Relaxed point defects in Mg2WMo5Se8 (P1)

Each is one defect in a periodic cell, named by the atoms that it adds and removes. Nearby atoms may have rearranged, and its site needn't be the most stable one. Unless it was free, the lattice is the bulk crystal's, which may come from another functional.

One Se vacancy (Mg8Mo20Se31W4), relaxed in r2SCAN:
63
Lattice="5.9322 6.0165 6.9101 8.0532 -6.0139 -6.9149 -14.4591 13.8333 0.0025" pbc="T T T"
Se 5.806 -3.68 -6.067
Se -1.438 3.252 -6.047
Se 4.982 -0.259 -4.867
Se -2.238 6.666 -4.724
W 4.256 2.219 -4.045
W -2.976 9.119 -3.95
Mo 5.829 -2.425 -3.696
Mo -1.419 4.492 -3.664
Mo 2.005 3.332 -3.258
Mo -5.174 10.195 -3.182
Mo 3.569 -1.315 -2.91
Mo -3.679 5.607 -2.872
Se 6.427 2.268 -2.559
Se -0.571 2.29 -2.544
Se -7.744 9.206 -2.546
Se -0.779 9.196 -2.522
Se 2.795 1.163 -2.157
Mo -2.816 3.396 -1.691
Mo 4.182 3.362 -1.715
Mo -10.018 10.303 -1.708
Mo -3.043 10.27 -1.699
Se -1.537 5.632 -1.333
Se 5.458 5.607 -1.322
Se -8.749 12.557 -1.337
Se -1.743 12.559 -1.317
Se 2.013 4.544 -0.861
Se -5.199 11.463 -0.843
Mg -3.813 7.113 -0.232
Mg -0.115 3.471 0.049
Mg 6.852 3.485 0.005
Mg 3.237 6.893 0.007
Mg -7.375 10.436 0.004
Mg -0.389 10.471 -0.018
Mg -10.964 13.839 0.011
Mg -3.927 13.804 -0.019
Se -2.491 9.228 0.827
Se 4.733 2.321 0.863
Se 8.304 1.278 1.326
Se -5.914 8.206 1.255
Se 1.053 8.222 1.335
Se 1.305 1.236 1.384
Mo 2.567 3.489 1.739
Mo 9.571 3.532 1.689
Mo -4.648 10.451 1.703
Mo 2.326 10.467 1.716
Se 3.93 5.73 2.157
Se -3.267 12.666 2.154
Se 7.314 4.616 2.533
Se -6.909 11.545 2.544
Se 0.312 4.603 2.562
Se 0.081 11.571 2.565
W 3.189 8.251 2.896
W -4.012 15.163 2.886
Mo -2.475 10.486 3.242
Mo 4.757 3.56 3.251
Mo 0.931 9.368 3.683
Mo -6.269 16.269 3.671
Mo 2.492 4.67 4.043
Mo -4.736 11.601 4.025
Se 1.738 7.193 4.777
Se -5.468 14.106 4.778
Se 0.947 10.611 6.037
Se -6.247 17.508 6.058
